Relaxed point defects in HgCaO2 (R-3m)

Each is one defect in a periodic cell, named by the atoms that it adds and removes. Nearby atoms may have rearranged, and its site needn't be the most stable one. Unless it was free, the lattice is the bulk crystal's, which may come from another functional.

Na in place of one Ca atom (Ca11Hg12NaO24, charge +1), loosely relaxed in r2SCAN:
48
Lattice="-7.151 2.0643 -6.2326 -1.7877 -7.2251 -6.2326 -8.9387 1.0322 6.2326" pbc="T T T"
O -8.921 -5.159 -10.45
Ca -8.98 -3.089 -9.397
O -10.658 -4.197 -8.183
O -7.124 -4.009 -8.246
O -9.064 -1.07 -8.198
O -14.22 -4.171 -8.137
Hg -7.21 -4.373 -6.338
Hg -14.262 -4.123 -6.178
Hg -10.731 -4.147 -6.196
Hg -3.626 -4.114 -6.243
Hg -8.987 -1.083 -6.222
Hg -7.193 2.037 -6.195
O -7.423 -5.089 -4.425
O -3.672 -4.15 -4.263
O -8.901 -1.092 -4.251
O -5.442 -1.07 -4.314
O -12.519 -0.911 -4.315
O -10.62 2.009 -4.259
O -14.31 -4.081 -4.201
O -10.792 -4.103 -4.235
Ca -3.648 -2.075 -3.153
Ca -14.269 -1.985 -3.164
Ca -5.337 1.036 -3.209
Ca -12.524 -5.146 -3.097
Ca -10.733 -2.076 -3.124
Ca -8.913 0.993 -3.121
Ca -5.307 -5.289 -3.023
Ca -7.189 -2.045 -3.045
Ca -12.408 1.067 -3.046
Na -9.097 -5.085 -2.743
O -14.305 0.115 -2.053
O -5.436 -3.167 -2.049
O -12.541 -3.053 -1.984
O -7.142 -0.053 -1.984
O -10.701 -0.009 -1.968
O -3.658 -0.018 -1.979
O -8.939 -2.978 -1.941
Hg -5.406 -3.089 -0.06
Hg -14.336 0.045 -0.066
Hg -6.903 0.254 -0.075
Hg -8.95 -3.007 0.026
Hg -3.529 -0.052 -0.003
Hg -10.715 -0.01 0.01
O -6.404 0.827 1.82
O -8.958 -3.018 2.006
O -10.74 -0.01 1.989
Ca -9.108 -1.068 3.257
O -9.077 0.95 4.306

Na in place of one Ca atom (Ca22Hg23NaO46, charge -1), relaxed in r2SCAN:
92
Lattice="-10.7265 2.0643 -6.2326 0 -2.0643 -12.4653 -8.9387 -9.2894 0" pbc="T T T"
O -16.087 -9.29 -16.717
O -14.303 -6.191 -16.72
O -12.511 -3.099 -16.702
O -10.725 -0.008 -16.713
Ca -16.094 -7.228 -15.583
Ca -12.515 -7.224 -15.58
Ca -14.297 -4.124 -15.582
Ca -10.726 -4.117 -15.577
Ca -8.945 -1.031 -15.581
O -17.88 -8.254 -14.464
O -10.733 -8.25 -14.452
O -10.728 -2.055 -14.453
O -14.305 -8.254 -14.443
O -16.088 -5.16 -14.445
O -12.516 -5.16 -14.439
O -8.939 -5.163 -14.438
O -7.149 -2.059 -14.446
Hg -8.938 -11.334 -12.464
Hg -14.303 -8.258 -12.462
Hg -10.727 -8.257 -12.474
Hg -7.149 -8.256 -12.474
Hg -17.858 -8.245 -12.478
Hg -16.09 -5.161 -12.464
Hg -12.516 -5.16 -12.459
Hg -8.937 -5.16 -12.458
Hg -5.362 -5.159 -12.47
Hg -10.726 -2.08 -12.469
Hg -7.15 -2.062 -12.467
Hg -3.577 -2.066 -12.466
O -14.293 -8.26 -10.485
O -10.726 -8.254 -10.495
O -7.149 -8.255 -10.495
O -17.808 -8.22 -10.514
O -16.088 -5.153 -10.486
O -12.52 -5.167 -10.481
O -8.933 -5.166 -10.481
O -5.36 -5.163 -10.49
O -10.726 -2.141 -10.505
O -7.14 -2.072 -10.49
O -3.577 -2.069 -10.488
Ca -12.511 -9.293 -9.351
Ca -8.939 -9.3 -9.356
Ca -17.895 -6.223 -9.354
Ca -10.726 -6.189 -9.352
Ca -7.151 -6.192 -9.353
Ca -1.781 -3.097 -9.352
Ca -14.305 -6.194 -9.35
Ca -12.497 -3.065 -9.347
Ca -8.956 -3.065 -9.346
Ca -5.367 -3.092 -9.348
Na -10.73 -0.003 -9.345
Ca -7.185 0 -9.348
O -16.079 -7.216 -8.208
O -12.51 -7.226 -8.211
O -8.937 -7.229 -8.222
O -14.303 -4.134 -8.214
O -10.726 -4.143 -8.203
O -7.147 -4.138 -8.215
O -3.579 -4.126 -8.215
O -12.58 -1.066 -8.187
O -8.87 -1.07 -8.183
O -5.353 -1.028 -8.214
O -1.783 -1.032 -8.235
Hg -16.088 -7.224 -6.231
Hg -12.513 -7.224 -6.231
Hg -8.939 -7.226 -6.242
Hg -14.301 -4.126 -6.236
Hg -10.728 -4.127 -6.226
Hg -7.153 -4.128 -6.236
Hg -3.577 -4.128 -6.236
Hg -12.532 -1.043 -6.223
Hg -8.92 -1.043 -6.219
Hg -5.363 -1.032 -6.234
Hg -1.806 -1.021 -6.249
O -12.518 -7.214 -4.253
O -8.939 -7.209 -4.265
O -7.155 -4.127 -4.256
O -3.587 -4.136 -4.26
O -5.374 -1.035 -4.254
O -1.859 -0.992 -4.285
O -10.728 -4.124 -4.247
O -8.943 -1.032 -4.233
Ca -10.709 -8.287 -3.122
Ca -8.939 -5.163 -3.116
Ca -5.36 -5.158 -3.118
Ca -7.154 -2.06 -3.117
Ca -3.542 -2.063 -3.12
Ca -5.36 1.029 -3.12
O -8.939 -9.209 -1.962
O -7.145 -6.185 -1.987
O -5.372 -3.092 -1.983
O -3.587 0.009 -1.978
